Relaxed structures from a DFT study of the asymmetric 52.2° grain boundary (5 -11 3)/(-5 -9 7) (Σ31) in L12 Al3Sc

They can include metastable forms and reference structures, such as a clean host or a free molecule. Learned potentials proposed many of the starting structures, and made any amorphous part.

A form of the boundary (282 Al and 94 Sc atoms), relaxed in r2SCAN:
376
Lattice="10.0101 0 -0.0093 1.6684 20.7708 -0.0004 1.5705 4.8112 31.6711" pbc="T T T"
Al 3.349 6.563 0.08
Al 8.355 6.568 0.069
Al 4.15 16.948 0.268
Sc 9.162 16.955 0.275
Sc 4.174 9.313 0.459
Al 9.178 9.315 0.462
Al 5.003 19.694 0.53
Al 10.004 19.695 0.538
Al 4.181 1.668 0.77
Sc 9.195 1.67 0.758
Al 4.989 12.06 0.881
Al 9.998 12.066 0.876
Al 10.029 4.429 1.03
Al 5.02 4.427 1.053
Sc 5.827 14.812 1.25
Al 10.834 14.81 1.258
Sc 0.843 7.18 1.39
Al 5.847 7.174 1.4
Al 1.663 17.548 1.593
Al 6.668 17.549 1.582
Al 1.659 9.922 1.792
Al 6.66 9.921 1.791
Al 2.518 20.29 1.832
Sc 7.509 20.288 1.825
Al 1.696 2.288 2.063
Al 6.699 2.266 2.067
Sc 2.474 12.67 2.225
Al 7.487 12.665 2.191
Al 2.522 5.035 2.357
Sc 7.533 5.025 2.35
Al 3.325 15.406 2.589
Al 8.342 15.412 2.586
Al 3.327 7.801 2.734
Al 8.339 7.783 2.737
Sc 4.172 18.14 2.91
Al 9.173 18.15 2.941
Al 4.124 10.525 3.144
Sc 9.145 10.523 3.129
Al 5.027 20.887 3.136
Al 10.029 20.878 3.124
Al 9.205 2.87 3.331
Sc 4.199 2.881 3.365
Al 5.016 5.658 3.646
Al 10.039 5.665 3.635
Al 4.968 13.252 3.558
Al 9.99 13.262 3.577
Al 5.838 15.993 3.926
Sc 10.85 16.008 3.926
Sc 5.817 8.418 4.038
Al 10.825 8.389 4.033
Al 6.699 18.72 4.226
Al 1.68 18.744 4.266
Al 5.876 0.723 4.398
Sc 0.88 0.762 4.379
Al 1.617 11.107 4.477
Al 6.617 11.135 4.455
Al 6.699 3.507 4.642
Al 1.732 3.492 4.691
Sc 7.49 13.853 4.828
Al 2.467 13.842 4.924
Sc 2.502 6.261 4.998
Al 7.489 6.267 4.984
Al 3.32 16.608 5.302
Al 3.266 8.987 5.407
Al 8.248 8.999 5.425
Al 8.359 16.586 5.375
Al 8.379 1.368 5.612
Al 4.153 19.371 5.637
Sc 9.195 19.381 5.616
Al 3.347 1.308 5.726
Sc 9.235 4.16 5.812
Al 4.236 4.141 5.909
Sc 4.032 11.679 5.897
Al 9.065 11.74 5.855
Al 5.005 6.932 6.233
Al 5.037 14.359 6.219
Al 9.947 6.892 6.26
Al 9.971 14.48 6.351
Sc 5.783 17.115 6.595
Al 5.811 9.637 6.739
Sc 10.682 9.574 6.66
Al 10.855 17.158 6.656
Al 6.606 19.974 6.702
Al 11.746 20.154 6.686
Sc 5.846 1.945 6.925
Al 0.833 2.004 7.075
Al 6.613 12.277 7.1
Al 1.399 12.314 7.183
Al 6.749 4.651 7.305
Al 1.668 4.767 7.317
Al 7.579 14.805 7.615
Sc 2.647 14.899 7.608
Sc 7.407 7.362 7.723
Al 2.342 7.437 7.793
Al 8.383 2.747 7.935
Al 3.316 2.755 8.101
Al 3.235 17.706 8.096
Sc 8.299 17.566 8.348
Al 9.333 5.337 8.385
Sc 4.34 5.468 8.373
Al 10.777 18.919 8.728
Al 4.731 8.299 8.824
Al 2.484 10.014 8.816
Al 7.778 9.999 8.77
Al 8.407 20.46 8.782
Al 5.75 18.881 8.879
Al 9.957 8.173 8.957
Sc 3.298 20.443 9.078
Sc 5.074 11.204 9.304
Al 10.059 11.237 9.291
Al 5.975 21.502 9.418
Al 2.552 12.718 9.63
Al 7.565 12.685 9.593
Al 10.807 21.69 9.55
Al 4.977 14.127 9.74
Sc 10.019 14.171 9.76
Al 1.448 2.353 9.934
Sc 6.55 2.383 9.943
Al 6.656 5.262 10.189
Al 9.101 3.66 10.342
Al 2.439 15.544 10.342
Al 7.466 15.533 10.266
Sc 1.602 5.182 10.388
Al 4.13 3.798 10.456
Sc 4.918 16.901 10.609
Al 9.946 16.931 10.654
Al 9.046 6.541 10.79
Al 4.098 6.574 10.895
Al 7.42 18.334 11.001
Al 2.446 18.363 10.987
Al 1.61 7.997 11.081
Sc 6.616 8.018 11.055
Al 4.133 9.393 11.36
Al 9.159 9.418 11.366
Al 4.914 19.712 11.394
Sc 9.92 19.73 11.357
Al 6.68 10.792 11.648
Sc 1.666 10.798 11.698
Al 2.435 21.143 11.75
Al 7.432 21.116 11.75
Al 4.154 12.197 11.948
Al 9.172 12.209 11.954
Sc 4.935 22.53 12.126
Al 9.915 22.545 12.147
Al 1.621 13.601 12.274
Sc 6.635 13.58 12.273
Al 0.76 3.24 12.478
Al 5.771 3.199 12.51
Al 4.114 14.971 12.601
Al 9.131 14.977 12.598
Al 3.201 4.64 12.835
Sc 8.225 4.643 12.791
Al 6.615 16.381 12.962
Sc 11.624 16.402 12.983
Al 5.759 6.06 13.052
Al 10.752 6.06 13.057
Al 4.113 17.78 13.323
Al 9.106 17.768 13.313
Sc 3.254 7.475 13.427
Al 8.257 7.48 13.387
Al 5.785 8.876 13.698
Al 10.765 8.867 13.683
Sc 6.614 19.185 13.672
Al 11.626 19.195 13.67
Al 3.285 10.274 14.026
Sc 8.291 10.282 14.036
Al 4.11 20.596 14.038
Al 9.116 20.586 14.027
Al 5.785 11.665 14.323
Al 10.786 11.675 14.335
Al 6.612 22.019 14.365
Sc 11.62 22.022 14.364
Al 8.289 13.065 14.646
Al 2.439 2.671 14.717
Al 7.444 2.674 14.727
Sc 3.278 13.055 14.661
Sc 4.94 4.109 15.049
Al 9.943 4.103 15.038
Al 5.783 14.44 14.972
Al 10.781 14.446 14.972
Al 3.279 15.844 15.3
Sc 8.281 15.843 15.313
Al 2.427 5.526 15.384
Al 7.436 5.528 15.377
Al 5.776 17.234 15.635
Al 10.782 17.252 15.626
Al 4.947 6.939 15.692
Sc 9.937 6.935 15.68
Al 2.438 8.332 16.046
Al 7.443 8.349 16.038
Sc 3.283 18.649 15.992
Al 8.272 18.645 15.98
Al 5.784 20.056 16.295
Al 10.793 20.057 16.288
Sc 4.939 9.74 16.36
Al 9.94 9.74 16.372
Al 3.276 21.48 16.634
Sc 8.28 21.475 16.623
Al 2.439 11.137 16.7
Al 7.437 11.144 16.701
Al 5.775 22.91 16.945
Al 4.931 12.519 17.026
Sc 9.941 12.529 17.011
Al 10.781 22.913 16.955
Sc 1.6 3.562 17.309
Al 6.607 3.565 17.307
Al 2.434 13.908 17.337
Al 7.434 13.919 17.349
Al 4.103 4.998 17.645
Al 9.11 4.988 17.634
Sc 4.929 15.301 17.637
Al 9.934 15.31 17.646
Al 1.594 6.389 18.002
Sc 6.606 6.399 18
Al 2.454 16.717 17.99
Al 7.435 16.707 17.975
Sc 9.965 18.108 18.246
Al 9.107 7.804 18.349
Al 4.963 18.104 18.285
Al 4.114 7.816 18.36
Al 2.468 19.523 18.616
Al 7.461 19.524 18.62
Sc 1.596 9.182 18.689
Al 6.605 9.203 18.71
Al 10.019 20.944 18.837
Sc 4.995 20.941 18.881
Al 4.089 10.607 19.075
Al 9.106 10.613 19.072
Al 12.46 22.344 19.194
Al 7.448 22.385 19.162
Sc 6.585 12.003 19.399
Al 11.599 11.983 19.399
Al 3.304 3.038 19.525
Sc 8.285 3.053 19.546
Al 4.048 13.375 19.718
Al 9.066 13.387 19.725
Al 10.785 4.44 19.923
Al 5.787 4.467 19.922
Al 6.539 14.791 20.024
Sc 11.554 14.785 19.975
Sc 3.3 5.854 20.315
Al 8.305 5.872 20.278
Al 4.061 16.165 20.306
Al 9.087 16.191 20.312
Sc 6.603 17.566 20.618
Al 11.61 17.587 20.592
Al 10.774 7.221 20.686
Al 5.799 7.25 20.671
Al 9.121 19.009 20.777
Al 4.174 19.043 20.882
Al 3.274 8.653 21.019
Sc 8.302 8.683 21.063
Al 9.089 21.786 21.217
Al 10.78 10.04 21.331
Sc 11.618 20.402 21.284
Al 4.118 21.924 21.33
Al 5.754 10.051 21.407
Al 6.564 20.322 21.483
Sc 6.67 23.2 21.729
Al 11.772 23.231 21.739
Sc 3.201 11.413 21.912
Al 8.242 11.457 21.932
Al 10.668 12.865 22.042
Al 2.413 3.894 22.122
Al 5.655 12.898 22.079
Al 7.245 4.082 22.254
Al 3.161 14.347 22.382
Sc 8.145 14.38 22.368
Sc 9.921 5.14 22.595
Al 3.263 17.411 22.715
Al 7.469 6.703 22.793
Al 8.489 17.285 22.848
Al 4.812 5.123 22.891
Al 2.442 6.664 22.945
Al 5.442 15.585 22.902
Al 10.736 15.569 22.856
Sc 4.921 8.018 23.324
Sc 8.88 20.116 23.3
Al 3.886 20.247 23.287
Al 9.985 7.878 23.576
Al 9.903 22.828 23.571
Al 4.836 22.837 23.737
Al 10.877 18.147 23.879
Sc 5.812 18.222 23.95
Sc 10.572 10.685 24.064
Al 5.641 10.779 24.057
Al 11.552 20.816 24.356
Al 6.471 20.933 24.368
Al 11.821 13.27 24.49
Al 6.607 13.307 24.572
Al 12.387 23.58 24.597
Sc 7.373 23.639 24.747
Al 7.409 15.947 24.933
Al 1.474 5.43 24.986
Al 6.614 5.61 24.97
Al 2.365 8.426 25.016
Sc 2.538 16.01 25.012
Sc 7.437 8.468 25.077
Al 3.248 11.104 25.321
Al 3.273 18.692 25.413
Al 8.215 18.652 25.439
Al 8.183 11.225 25.454
Al 4.155 13.843 25.817
Sc 9.188 13.905 25.775
Al 8.984 21.443 25.763
Sc 3.985 21.424 25.86
Al 9.873 24.276 25.946
Al 9.067 6.213 26.035
Sc 4.025 6.203 26.057
Al 4.841 24.216 26.06
Al 4.971 16.585 26.247
Al 4.86 8.998 26.297
Al 9.954 16.597 26.266
Al 9.899 8.975 26.37
Al 10.752 11.742 26.748
Al 5.731 19.317 26.689
Sc 10.718 19.323 26.674
Sc 5.73 11.731 26.844
Al 6.52 22.076 27.031
Al 11.488 22.092 26.981
Al 6.603 14.449 27.217
Al 11.602 14.476 27.195
Sc 12.339 24.822 27.293
Al 7.344 24.861 27.274
Al 11.539 6.84 27.406
Al 6.521 6.863 27.447
Sc 7.402 17.166 27.634
Al 12.405 17.194 27.63
Sc 2.37 9.576 27.747
Al 7.382 9.59 27.746
Al 3.181 19.919 28.037
Al 8.204 19.926 28.027
Al 3.23 12.322 28.095
Al 8.252 12.332 28.115
Al 4.015 22.714 28.341
Sc 9.021 22.703 28.307
Al 3.191 4.705 28.549
Al 8.193 4.697 28.536
Sc 4.075 15.061 28.543
Al 9.096 15.058 28.528
Al 4.047 7.433 28.731
Sc 9.048 7.443 28.762
Al 4.881 17.801 28.935
Al 9.893 17.782 28.938
Al 4.878 10.172 29.086
Al 9.895 10.178 29.084
Al 10.698 20.549 29.316
Sc 5.686 20.559 29.322
Sc 10.746 12.914 29.447
Al 5.733 12.919 29.481
Al 6.521 23.318 29.606
Al 11.524 23.295 29.61
Sc 5.711 5.296 29.848
Al 10.701 5.294 29.84
Al 6.559 15.663 29.881
Al 11.561 15.661 29.88
Al 6.551 8.035 30.09
Al 11.556 8.036 30.08
Al 7.373 18.41 30.273
Sc 12.376 18.403 30.282
Al 2.385 10.774 30.414
Sc 7.392 10.772 30.422
Al 3.19 21.155 30.642
Al 8.2 21.157 30.619
Al 3.222 13.518 30.796
Al 8.231 13.524 30.791
Sc 4.025 23.913 30.914
Al 9.038 23.916 30.902
Al 3.216 5.889 31.134
Al 8.216 5.89 31.142
Al 4.042 16.269 31.21
Sc 9.046 16.271 31.213
Sc 4.058 8.629 31.397
Al 9.07 8.635 31.404
Al 4.864 19.015 31.603
Al 9.871 19.021 31.592

A form of the boundary (297 Al and 99 Sc atoms), relaxed in r2SCAN:
396
Lattice="10.0101 0 -0.0097 1.6684 20.7708 -0.0051 2.0017 1.6938 33.2917" pbc="T T T"
Al 3.327 6.578 0.172
Al 8.341 6.574 0.153
Al 4.175 16.939 0.16
Sc 9.192 16.932 0.158
Sc 4.168 9.32 0.504
Al 9.181 9.316 0.495
Al 5.004 19.693 0.485
Al 10.012 19.685 0.504
Al 4.164 1.685 0.81
Sc 9.18 1.686 0.813
Al 10.019 12.045 0.83
Al 5.003 12.056 0.849
Al 4.996 4.436 1.147
Al 10.851 14.785 1.139
Al 10.007 4.439 1.166
Sc 5.847 14.798 1.161
Sc 0.826 7.172 1.498
Al 5.847 7.176 1.463
Al 1.686 17.541 1.46
Al 6.681 17.548 1.455
Al 1.667 9.917 1.831
Al 6.682 9.932 1.804
Al 2.506 20.292 1.782
Sc 7.501 20.305 1.785
Al 1.669 2.296 2.117
Al 6.679 2.287 2.125
Al 7.519 12.659 2.142
Sc 2.492 12.667 2.204
Al 2.473 5.044 2.527
Sc 7.501 5.031 2.476
Al 3.353 15.408 2.492
Al 8.348 15.415 2.482
Al 3.32 7.762 2.839
Al 8.354 7.767 2.822
Sc 4.18 18.144 2.792
Al 9.174 18.168 2.815
Al 4.999 20.898 3.099
Al 10.005 20.878 3.096
Al 4.154 10.528 3.181
Sc 9.187 10.522 3.193
Sc 4.159 2.885 3.403
Al 9.191 2.902 3.44
Al 4.991 13.251 3.509
Al 10.013 13.264 3.514
Sc 10.86 16.019 3.693
Al 4.96 5.614 3.772
Al 5.849 16.004 3.758
Al 9.998 5.611 3.862
Sc 5.875 8.392 4.027
Al 6.715 18.774 4.042
Al 11.649 18.764 4.038
Al 10.85 8.343 4.133
Sc 0.85 0.738 4.339
Al 5.829 0.742 4.367
Al 1.676 11.143 4.529
Al 6.651 11.141 4.469
Al 6.658 3.481 4.745
Sc 7.49 13.868 4.745
Al 1.665 3.474 4.803
Al 2.485 13.945 4.919
Al 7.446 6.172 5.13
Al 8.431 16.559 5.283
Al 3.287 16.65 5.288
Sc 2.413 6.228 5.37
Al 8.35 1.323 5.542
Al 8.303 8.935 5.487
Al 3.375 9.005 5.463
Al 4.131 19.379 5.456
Sc 9.076 19.433 5.595
Al 3.315 1.344 5.723
Sc 4.122 11.75 5.917
Al 9.131 11.781 5.928
Al 4.167 4.007 6.061
Al 10.048 14.474 6.085
Sc 9.141 3.95 6.197
Al 5.02 6.888 6.184
Al 5.058 14.554 6.175
Sc 5.905 17.344 6.207
Al 10.901 17.281 6.227
Al 9.792 6.798 6.535
Al 5.913 9.647 6.637
Al 11.789 19.791 6.587
Al 6.466 20.077 6.599
Sc 10.867 9.47 6.689
Al 0.965 1.679 7.018
Sc 5.919 1.84 6.955
Al 1.438 12.239 7.177
Al 6.725 12.195 7.158
Al 6.481 4.586 7.369
Al 1.641 4.436 7.694
Al 2.721 14.554 7.691
Sc 7.166 7.293 7.824
Sc 7.663 14.776 7.813
Al 8.55 0.676 8.131
Al 4.075 5.7 8.203
Al 7.836 17.569 8.239
Al 10.247 15.941 8.317
Al 1.75 7.193 8.379
Al 5.185 16.096 8.401
Sc 2.73 17.483 8.418
Sc 4.216 8.61 8.601
Al 10.181 18.825 8.61
Al 3.391 1.131 8.676
Al 9.035 5.23 8.725
Al 5.193 18.883 8.657
Al 9.365 8.609 8.901
Al 7.846 2.956 9.038
Al 2.65 20.388 9.027
Al 6.872 9.948 9.081
Al 1.918 10.206 9.15
Sc 7.684 20.33 9.136
Al 4.384 11.471 9.209
Sc 9.332 11.482 9.235
Sc 10.711 2.522 9.677
Al 5.511 2.331 9.817
Al 6.837 12.821 9.784
Al 1.841 12.883 9.769
Al 3.314 3.826 9.976
Sc 4.346 14.205 10.173
Al 9.313 14.197 10.168
Sc 6.011 5.173 10.311
Al 11.015 5.345 10.42
Al 1.848 15.617 10.486
Al 6.855 15.596 10.487
Al 3.504 6.68 10.693
Al 8.484 6.798 10.689
Al 4.299 17.027 10.808
Sc 9.333 17.034 10.758
Al 6.018 8.044 10.896
Al 6.827 18.421 11.039
Al 11.84 18.448 11.038
Sc 11.065 8.127 11.122
Al 3.536 9.499 11.328
Sc 4.341 19.878 11.286
Al 8.526 9.517 11.368
Al 9.362 19.86 11.365
Sc 6.002 10.877 11.7
Al 10.991 10.926 11.687
Al 6.842 21.22 11.736
Al 11.816 21.288 11.66
Sc 7.632 1.944 11.92
Al 2.63 1.926 11.961
Al 3.499 12.28 12.04
Al 8.507 12.283 12.047
Al 5.127 3.329 12.365
Al 10.13 3.319 12.354
Al 6.013 13.691 12.421
Sc 11.01 13.703 12.442
Sc 2.632 4.737 12.694
Al 7.654 4.724 12.663
Al 8.502 15.094 12.746
Al 3.499 15.101 12.765
Al 5.155 6.127 12.97
Al 10.155 6.154 13.017
Sc 6 16.514 13.072
Al 11.012 16.52 13.058
Sc 7.646 7.544 13.331
Al 2.674 7.549 13.352
Al 3.49 17.935 13.366
Al 8.498 17.94 13.367
Al 5.158 8.939 13.652
Al 10.156 8.966 13.68
Al 5.98 19.331 13.682
Sc 11.005 19.34 13.673
Sc 2.66 10.358 13.99
Al 7.66 10.355 14.003
Al 3.479 20.756 13.972
Al 8.497 20.752 13.993
Sc 4.307 1.381 14.338
Al 9.308 1.384 14.315
Al 5.161 11.757 14.351
Al 10.164 11.764 14.363
Al 1.796 2.769 14.634
Al 6.818 2.785 14.646
Al 2.663 13.162 14.7
Sc 7.666 13.164 14.706
Al 4.312 4.189 14.992
Sc 9.321 4.197 14.984
Al 5.164 14.575 15.035
Al 10.163 14.582 15.035
Al 1.814 5.597 15.316
Al 6.812 5.581 15.288
Sc 2.658 15.985 15.362
Al 7.664 15.988 15.362
Sc 4.322 7.003 15.637
Al 9.318 7.009 15.643
Al 5.161 17.398 15.682
Al 10.164 17.401 15.672
Al 1.819 8.418 15.97
Al 6.82 8.411 15.965
Al 2.659 18.81 15.995
Sc 7.661 18.806 16
Al 4.323 9.822 16.297
Sc 9.32 9.824 16.302
Al 5.158 20.211 16.33
Al 10.164 20.216 16.312
Al 6.824 11.229 16.647
Al 11.829 11.229 16.637
Al 7.658 21.615 16.642
Sc 12.663 21.615 16.632
Al 3.484 2.243 16.982
Al 8.489 2.248 16.963
Sc 4.328 12.635 16.992
Al 9.324 12.637 16.997
Al 10.989 3.648 17.299
Sc 5.987 3.653 17.294
Al 6.828 14.048 17.329
Al 11.829 14.041 17.324
Al 3.483 5.058 17.622
Al 8.487 5.061 17.612
Al 4.33 15.45 17.651
Sc 9.325 15.456 17.657
Al 5.984 6.471 17.932
Sc 10.99 6.474 17.932
Al 6.835 16.878 18.005
Al 11.834 16.862 17.977
Al 3.485 7.877 18.259
Al 8.484 7.884 18.259
Sc 4.327 18.262 18.31
Al 9.336 18.27 18.302
Sc 5.982 9.294 18.588
Al 10.984 9.297 18.594
Al 6.83 19.674 18.648
Al 11.852 19.69 18.66
Al 3.484 10.695 18.931
Al 8.487 10.701 18.943
Al 4.34 21.075 18.979
Sc 9.341 21.078 18.956
Al 5.151 1.707 19.301
Al 10.169 1.703 19.322
Al 5.988 12.103 19.291
Sc 10.988 12.101 19.304
Sc 2.643 3.119 19.621
Al 7.668 3.128 19.612
Al 3.492 13.493 19.613
Al 8.49 13.52 19.642
Al 5.15 4.519 19.927
Al 10.158 4.524 19.928
Al 10.974 14.91 19.941
Sc 6.001 14.915 19.963
Al 2.636 5.939 20.236
Sc 7.648 5.945 20.222
Al 3.492 16.305 20.277
Al 8.493 16.332 20.323
Al 5.146 7.365 20.548
Al 10.149 7.358 20.529
Al 5.994 17.734 20.631
Sc 11.016 17.722 20.6
Sc 2.638 8.756 20.852
Al 7.635 8.768 20.873
Al 3.518 19.14 20.94
Al 8.521 19.13 20.929
Al 5.141 10.176 21.247
Al 10.149 10.179 21.254
Al 11.018 20.533 21.333
Sc 6.016 20.515 21.374
Al 1.832 1.171 21.634
Al 6.806 1.239 21.558
Al 2.657 11.533 21.606
Sc 7.646 11.582 21.594
Al 4.286 2.599 21.929
Al 5.122 12.942 21.926
Sc 9.307 2.581 22.008
Al 10.112 12.96 21.966
Sc 2.583 14.332 22.172
Al 1.808 4.011 22.256
Al 6.821 4.037 22.255
Al 7.63 14.415 22.398
Sc 4.315 5.425 22.535
Al 9.349 5.432 22.486
Al 5.164 15.661 22.605
Al 10.144 15.779 22.601
Al 11.8 6.842 22.808
Al 6.793 6.863 22.807
Al 12.643 17.114 22.864
Sc 7.637 17.286 22.983
Al 4.334 8.262 23.126
Sc 9.301 8.254 23.121
Al 10.334 18.633 23.318
Al 6.811 9.638 23.51
Al 11.807 9.576 23.525
Al 8.137 20.128 23.477
Sc 2.937 19.937 23.617
Sc 4.315 10.977 24.058
Al 9.264 10.988 24.085
Al 11.73 12.253 24.144
Sc 5.964 2.129 24.158
Al 6.776 12.51 24.213
Al 10.998 2.071 24.267
Al 5.802 19.503 24.256
Al 4.283 13.85 24.393
Al 8.455 3.576 24.637
Al 4.613 17.229 24.569
Al 10.256 21.327 24.618
Al 3.467 3.634 24.684
Sc 9.432 13.849 24.693
Sc 10.918 4.976 24.876
Al 8.463 6.363 24.893
Al 11.897 15.266 24.915
Al 3.401 6.518 24.977
Al 5.812 4.89 25.055
Al 9.573 16.759 25.091
Al 5.098 21.783 25.163
Sc 5.985 7.683 25.481
Sc 6.481 15.166 25.47
Al 10.927 7.904 25.603
Al 12.007 18.023 25.6
Al 7.167 17.873 25.925
Al 12.21 10.22 26.117
Al 6.923 10.264 26.136
Sc 7.729 20.619 26.339
Al 12.683 20.78 26.276
Sc 2.781 12.989 26.605
Al 7.182 2.382 26.695
Al 1.859 2.668 26.707
Al 7.735 12.812 26.657
Al 3.856 15.661 26.759
Sc 7.743 5.115 27.087
Al 2.747 5.178 27.067
Al 8.59 7.905 27.118
Al 8.628 15.571 27.11
Sc 4.507 18.509 27.097
Al 3.6 7.985 27.209
Al 9.481 18.452 27.233
Al 4.517 10.678 27.366
Sc 9.526 10.709 27.377
Al 10.333 21.115 27.571
Sc 4.572 3.026 27.699
Al 9.517 3.08 27.838
Al 5.345 13.524 27.806
Al 10.273 13.454 27.831
Al 5.298 21.136 27.752
Sc 11.235 16.231 27.924
Al 10.361 5.809 28.006
Al 5.217 5.9 28.011
Al 6.202 16.287 28.164
Al 11.163 8.514 28.375
Sc 6.158 8.591 28.549
Al 6.99 18.978 28.549
Al 11.983 18.985 28.491
Al 6.997 11.318 28.825
Al 11.972 11.316 28.765
Al 7.819 21.717 28.927
Sc 12.798 21.721 28.955
Al 2.798 14.116 29.161
Al 1.999 3.695 29.256
Al 6.933 3.685 29.252
Sc 7.773 14.067 29.267
Al 3.65 16.848 29.432
Al 7.798 6.455 29.536
Al 8.688 16.845 29.522
Sc 2.788 6.439 29.601
Al 3.635 9.195 29.78
Al 8.657 9.208 29.785
Al 4.457 19.557 29.854
Sc 9.489 19.574 29.891
Sc 4.46 11.937 30.101
Al 9.494 11.931 30.113
Al 3.643 1.58 30.198
Al 8.649 1.561 30.195
Al 4.474 4.291 30.478
Sc 9.468 4.315 30.502
Al 5.294 14.692 30.472
Al 10.328 14.697 30.455
Al 5.3 7.044 30.812
Al 10.295 7.051 30.802
Sc 6.147 17.428 30.818
Al 11.175 17.415 30.767
Sc 11.155 9.792 31.09
Al 6.129 9.8 31.152
Al 6.968 20.172 31.169
Al 11.979 20.163 31.177
Sc 6.147 2.154 31.509
Al 11.142 2.167 31.512
Al 6.966 12.527 31.49
Al 11.981 12.542 31.463
Al 6.967 4.91 31.839
Al 11.961 4.918 31.834
Al 7.801 15.283 31.831
Sc 12.822 15.287 31.796
Sc 7.8 7.661 32.133
Al 3.641 18.02 32.127
Al 8.652 18.023 32.147
Al 2.797 7.674 32.155
Al 8.645 10.403 32.445
Al 3.629 10.414 32.464
Sc 4.468 20.773 32.481
Al 9.484 20.774 32.484
Al 3.636 2.774 32.79
Al 8.644 2.766 32.809
Al 4.467 13.143 32.799
Sc 9.479 13.139 32.79
Sc 4.456 5.526 33.136
Al 9.472 5.52 33.134
Al 5.306 15.885 33.14
Al 10.321 15.881 33.122
